Relaxed structures from a DFT study of InMe3 adsorbed on Si(100)-(2×1), with one OH and one H on each dimer, and every OH on the same side of the row

They can include metastable forms and reference structures, such as a clean host or a free molecule. Learned potentials proposed many of the starting structures, and made any amorphous part.

A slab (C3H33InO4Si56), relaxed in r2SCAN+rVV10 with the first 32 atoms held:
97
Lattice="10.8715 0 0 0 10.8715 0 0 0 32" pbc="T T F"
H 0.806 0.806 5.006
H 6.239 0.804 5
H 1.912 1.912 5.006
H 7.35 1.914 5
H 3.524 3.524 5.006
H 8.957 3.522 5
H 4.63 4.63 5.006
H 10.068 4.632 5
H 0.804 6.239 5
H 6.242 6.242 5.006
H 7.348 7.348 5.006
H 1.914 7.35 5
H 3.522 8.957 5
H 8.959 8.959 5.006
H 4.632 10.068 5
H 10.066 10.066 5.006
Si 0 0 5.928
Si 5.436 0 5.928
Si 2.718 2.718 5.928
Si 8.154 2.718 5.928
Si 0 5.436 5.928
Si 5.436 5.436 5.928
Si 2.718 8.154 5.928
Si 8.154 8.154 5.928
Si 4.077 1.359 7.287
Si 9.513 1.359 7.287
Si 1.359 4.077 7.287
Si 6.795 4.077 7.287
Si 4.077 6.795 7.287
Si 9.513 6.795 7.287
Si 1.359 9.513 7.287
Si 6.795 9.513 7.287
Si 8.129 0.021 8.645
Si 5.452 2.688 8.643
Si 10.851 2.743 8.646
Si 8.187 5.417 8.641
Si 2.692 5.456 8.643
Si 0.013 8.127 8.644
Si 5.415 8.179 8.643
Si 2.742 10.862 8.645
Si 1.367 1.375 9.932
Si 4.06 4.06 9.919
Si 6.814 6.806 9.912
Si 9.499 9.502 9.925
Si 6.791 1.354 10.081
Si 9.523 4.084 10.085
Si 1.346 6.783 10.078
Si 4.083 9.526 10.074
Si 5.477 5.397 11.181
Si 0.022 10.845 11.211
Si 2.705 2.732 11.293
Si 8.145 8.156 11.28
Si 2.712 8.158 11.438
Si 5.44 0 11.498
Si 8.162 2.714 11.46
Si 0.005 5.431 11.514
Si 4.169 6.707 12.592
Si 9.595 1.265 12.662
Si 4.01 1.429 12.749
Si 6.737 4.138 12.713
Si 1.297 9.569 12.714
Si 1.411 4.011 12.828
Si 9.443 6.866 12.756
Si 6.851 9.449 12.79
Si 2.222 0.476 13.944
Si 4.951 3.227 13.945
Si 3.285 4.979 13.905
Si 7.639 5.931 13.943
Si 5.888 7.596 13.913
Si 10.378 8.668 13.948
Si 0.467 2.143 13.969
Si 8.677 10.395 13.958
H 2.576 0.076 15.338
H 10.772 8.329 15.346
H 5.327 2.9 15.352
O 3.02 5.648 15.439
H 7.952 5.561 15.353
O 5.166 7.793 15.417
O 8.265 0.02 15.486
O 10.684 2.344 15.483
H 10.692 5.399 15.493
H 3.628 6.379 15.647
H 8.838 0.706 15.85
H 5.68 8.204 16.119
H 2.668 2.576 16.226
H 0.388 2.733 16.156
C 10.675 5.427 16.587
H 9.933 4.699 16.92
H 10.349 6.42 16.895
C 2.466 2.891 17.255
In 1.798 4.984 17.349
H 1.774 2.168 17.695
H 3.409 2.807 17.799
H 2.8 7.396 18.194
H 3.96 6.117 18.61
C 2.901 6.382 18.587
H 2.533 6.386 19.614

A slab (C3H33InO4Si56), relaxed in r2SCAN+rVV10 with the first 32 atoms held:
97
Lattice="10.8715 0 0 0 10.8715 0 0 0 32" pbc="T T F"
H 0.806 0.806 5.006
H 6.239 0.804 5
H 1.912 1.912 5.006
H 7.35 1.914 5
H 3.524 3.524 5.006
H 8.957 3.522 5
H 4.63 4.63 5.006
H 10.068 4.632 5
H 0.804 6.239 5
H 6.242 6.242 5.006
H 7.348 7.348 5.006
H 1.914 7.35 5
H 3.522 8.957 5
H 8.959 8.959 5.006
H 4.632 10.068 5
H 10.066 10.066 5.006
Si 0 0 5.928
Si 5.436 0 5.928
Si 2.718 2.718 5.928
Si 8.154 2.718 5.928
Si 0 5.436 5.928
Si 5.436 5.436 5.928
Si 2.718 8.154 5.928
Si 8.154 8.154 5.928
Si 4.077 1.359 7.287
Si 9.513 1.359 7.287
Si 1.359 4.077 7.287
Si 6.795 4.077 7.287
Si 4.077 6.795 7.287
Si 9.513 6.795 7.287
Si 1.359 9.513 7.287
Si 6.795 9.513 7.287
Si 8.133 0.026 8.643
Si 5.464 2.704 8.644
Si 10.846 2.738 8.643
Si 8.169 5.408 8.644
Si 2.699 5.461 8.644
Si 0.029 8.139 8.643
Si 5.411 8.174 8.644
Si 2.733 10.844 8.645
Si 1.344 1.348 9.923
Si 4.088 4.089 9.925
Si 6.782 6.782 9.923
Si 9.525 9.529 9.92
Si 6.801 1.366 10.079
Si 9.505 4.069 10.08
Si 1.37 6.804 10.078
Si 4.069 9.504 10.08
Si 2.741 2.691 11.204
Si 8.181 8.131 11.198
Si 10.86 0.01 11.283
Si 5.423 5.448 11.284
Si 0.008 5.432 11.447
Si 8.162 2.707 11.502
Si 2.723 8.15 11.505
Si 5.439 10.868 11.452
Si 1.44 3.985 12.646
Si 6.889 9.429 12.642
Si 4.009 1.41 12.709
Si 6.72 4.132 12.742
Si 9.469 6.863 12.701
Si 1.288 9.583 12.746
Si 9.574 1.294 12.81
Si 4.134 6.731 12.809
Si 2.219 0.51 13.947
Si 4.915 3.201 13.933
Si 7.651 5.964 13.882
Si 5.965 7.708 13.949
Si 10.366 8.646 13.949
Si 0.535 2.255 13.961
Si 3.173 4.88 13.951
Si 8.62 10.321 13.962
H 2.61 0.153 15.344
H 5.252 2.804 15.33
H 8.103 5.633 15.289
H 10.717 8.251 15.346
H 7.924 2.587 15.491
O 0.182 2.81 15.485
O 2.529 5.099 15.474
O 5.634 8.233 15.486
O 8.027 10.533 15.498
H 0.773 3.512 15.788
H 6.21 8.946 15.792
H 8.092 0.545 15.896
H 5.206 5.581 16.109
H 3.165 5.337 16.163
C 7.908 2.597 16.585
H 7.097 1.959 16.942
H 8.875 2.265 16.962
C 5.399 5.256 17.135
In 7.5 4.654 17.207
H 4.764 4.4 17.374
H 9.999 5.667 17.687
H 5.184 6.091 17.8
H 8.798 6.929 18.029
C 9.029 5.87 18.142
H 9.093 5.64 19.206

A slab (C3H33InO4Si56), relaxed in r2SCAN+rVV10 with the first 32 atoms held:
97
Lattice="10.8715 0 0 0 10.8715 0 0 0 32" pbc="T T F"
H 0.806 0.806 5.006
H 6.239 0.804 5
H 1.912 1.912 5.006
H 7.35 1.914 5
H 3.524 3.524 5.006
H 8.957 3.522 5
H 4.63 4.63 5.006
H 10.068 4.632 5
H 0.804 6.239 5
H 6.242 6.242 5.006
H 7.348 7.348 5.006
H 1.914 7.35 5
H 3.522 8.957 5
H 8.959 8.959 5.006
H 4.632 10.068 5
H 10.066 10.066 5.006
Si 0 0 5.928
Si 5.436 0 5.928
Si 2.718 2.718 5.928
Si 8.154 2.718 5.928
Si 0 5.436 5.928
Si 5.436 5.436 5.928
Si 2.718 8.154 5.928
Si 8.154 8.154 5.928
Si 4.077 1.359 7.287
Si 9.513 1.359 7.287
Si 1.359 4.077 7.287
Si 6.795 4.077 7.287
Si 4.077 6.795 7.287
Si 9.513 6.795 7.287
Si 1.359 9.513 7.287
Si 6.795 9.513 7.287
Si 8.129 0.022 8.643
Si 5.449 2.689 8.643
Si 10.851 2.743 8.646
Si 8.188 5.417 8.641
Si 2.694 5.456 8.644
Si 0.015 8.124 8.643
Si 5.414 8.178 8.642
Si 2.742 10.863 8.646
Si 1.368 1.378 9.934
Si 4.059 4.06 9.924
Si 6.812 6.805 9.912
Si 9.502 9.502 9.919
Si 6.788 1.355 10.079
Si 9.524 4.085 10.086
Si 1.348 6.783 10.08
Si 4.083 9.524 10.075
Si 5.482 5.392 11.187
Si 0.029 10.839 11.207
Si 2.697 2.742 11.3
Si 8.143 8.162 11.27
Si 2.715 8.155 11.442
Si 5.437 0.001 11.496
Si 8.159 2.715 11.458
Si 0.009 5.429 11.515
Si 9.594 1.259 12.643
Si 4.174 6.7 12.595
Si 4.004 1.431 12.743
Si 6.739 4.134 12.727
Si 9.442 6.872 12.737
Si 1.299 9.566 12.723
Si 6.855 9.454 12.786
Si 1.409 4.018 12.851
Si 2.218 0.485 13.945
Si 3.294 4.983 13.933
Si 7.652 5.935 13.943
Si 5.895 7.602 13.91
Si 10.373 8.662 13.947
Si 0.448 2.137 13.967
Si 4.948 3.215 13.952
Si 8.681 10.4 13.954
H 2.577 0.098 15.343
H 5.32 2.85 15.348
H 8.01 5.576 15.347
H 10.754 8.295 15.344
O 5.158 7.83 15.401
O 8.285 0.046 15.477
O 10.626 2.293 15.469
O 3.094 5.687 15.464
H 3.568 6.537 15.519
H 8.86 0.746 15.813
H 5.684 8.184 16.124
H 0.354 2.534 16.195
H 2.303 2.829 16.472
H 5.976 5.077 16.733
C 2.031 3.313 17.416
H 1.037 3.764 17.355
H 5.862 3.602 17.694
C 5.585 4.656 17.662
In 3.432 4.959 17.736
H 3.142 7.676 18.017
H 2.038 2.559 18.203
H 1.592 6.912 18.394
H 6.071 5.171 18.492
C 2.671 6.834 18.531
H 2.892 6.933 19.595

A slab (C3H33InO4Si56), relaxed in r2SCAN+rVV10 with the first 32 atoms held:
97
Lattice="10.8715 0 0 0 10.8715 0 0 0 32" pbc="T T F"
H 0.806 0.806 5.006
H 6.239 0.804 5
H 1.912 1.912 5.006
H 7.35 1.914 5
H 3.524 3.524 5.006
H 8.957 3.522 5
H 4.63 4.63 5.006
H 10.068 4.632 5
H 0.804 6.239 5
H 6.242 6.242 5.006
H 7.348 7.348 5.006
H 1.914 7.35 5
H 3.522 8.957 5
H 8.959 8.959 5.006
H 4.632 10.068 5
H 10.066 10.066 5.006
Si 0 0 5.928
Si 5.436 0 5.928
Si 2.718 2.718 5.928
Si 8.154 2.718 5.928
Si 0 5.436 5.928
Si 5.436 5.436 5.928
Si 2.718 8.154 5.928
Si 8.154 8.154 5.928
Si 4.077 1.359 7.287
Si 9.513 1.359 7.287
Si 1.359 4.077 7.287
Si 6.795 4.077 7.287
Si 4.077 6.795 7.287
Si 9.513 6.795 7.287
Si 1.359 9.513 7.287
Si 6.795 9.513 7.287
Si 8.131 0.022 8.645
Si 5.459 2.692 8.642
Si 10.85 2.742 8.643
Si 8.177 5.415 8.643
Si 2.694 5.459 8.644
Si 0.016 8.136 8.646
Si 5.414 8.176 8.644
Si 2.744 10.849 8.643
Si 1.363 1.361 9.917
Si 4.079 4.074 9.915
Si 6.797 6.796 9.921
Si 9.502 9.511 9.933
Si 6.792 1.353 10.083
Si 9.514 4.078 10.079
Si 1.356 6.8 10.075
Si 4.082 9.514 10.082
Si 2.728 2.711 11.238
Si 5.448 5.422 11.23
Si 0.011 10.869 11.234
Si 8.142 8.151 11.259
Si 8.157 2.712 11.472
Si 0 5.443 11.475
Si 2.724 8.149 11.472
Si 5.448 10.856 11.494
Si 9.589 1.284 12.714
Si 4.013 1.421 12.727
Si 1.436 4.013 12.713
Si 6.735 4.14 12.723
Si 4.166 6.721 12.701
Si 9.437 6.859 12.733
Si 1.294 9.578 12.722
Si 6.86 9.425 12.772
Si 2.193 0.52 13.922
Si 0.49 2.237 13.936
Si 4.932 3.224 13.925
Si 3.225 4.944 13.932
Si 10.37 8.658 13.936
Si 8.675 10.372 13.95
Si 7.649 5.927 13.951
Si 5.922 7.621 14.007
H 2.517 0.169 15.342
H 5.297 2.849 15.328
H 8.031 5.536 15.343
H 10.74 8.298 15.34
O 0.013 2.653 15.477
O 2.737 5.352 15.473
O 5.468 7.888 15.556
C 8.246 0.015 15.726
H 7.429 0.742 15.674
H 5.197 8.824 15.831
H 0.53 3.352 15.89
H 3.293 6.008 15.909
H 4.38 10.86 15.918
H 9.102 0.472 16.225
H 7.935 9.987 16.267
O 4.946 10.243 16.389
H 6.701 2.673 17.583
In 6.136 0.053 17.922
H 4.968 2.493 17.893
H 6.738 8.323 18.017
C 5.961 2.168 18.203
C 6.902 9.11 18.753
H 7.965 9.195 18.974
H 6.126 2.44 19.244
H 6.374 8.857 19.672

The free adsorbate (C3H9In), relaxed in r2SCAN+rVV10:
13
C3H9In
In 0.003 0.012 0.008
C 1.18 1.502 1.055
H 0.926 1.475 2.117
H 0.97 2.505 0.686
H 2.247 1.3 0.963
C 0.746 -2.016 -0.199
H 1.219 -2.127 -1.178
H -0.067 -2.74 -0.141
H 1.489 -2.251 0.562
C -1.923 0.526 -0.848
H -2.688 -0.17 -0.501
H -2.225 1.54 -0.59
H -1.875 0.443 -1.935
